Relaxed crystal structures

Ti3Nb2Mo (C2/m), relaxed in r2SCAN:
{"group": "C2/m", "cell": {"a": 9.781, "b": 4.511, "c": 5.728, "beta": 125.89}, "sites": [["Mo", "2a", 0, 0, 0], ["Ti", "2c", 0, 0, 0.5], ["Ti", "4i", 0.3475, 0, 0.0056], ["Nb", "4i", 0.315, 0, 0.4688]]}
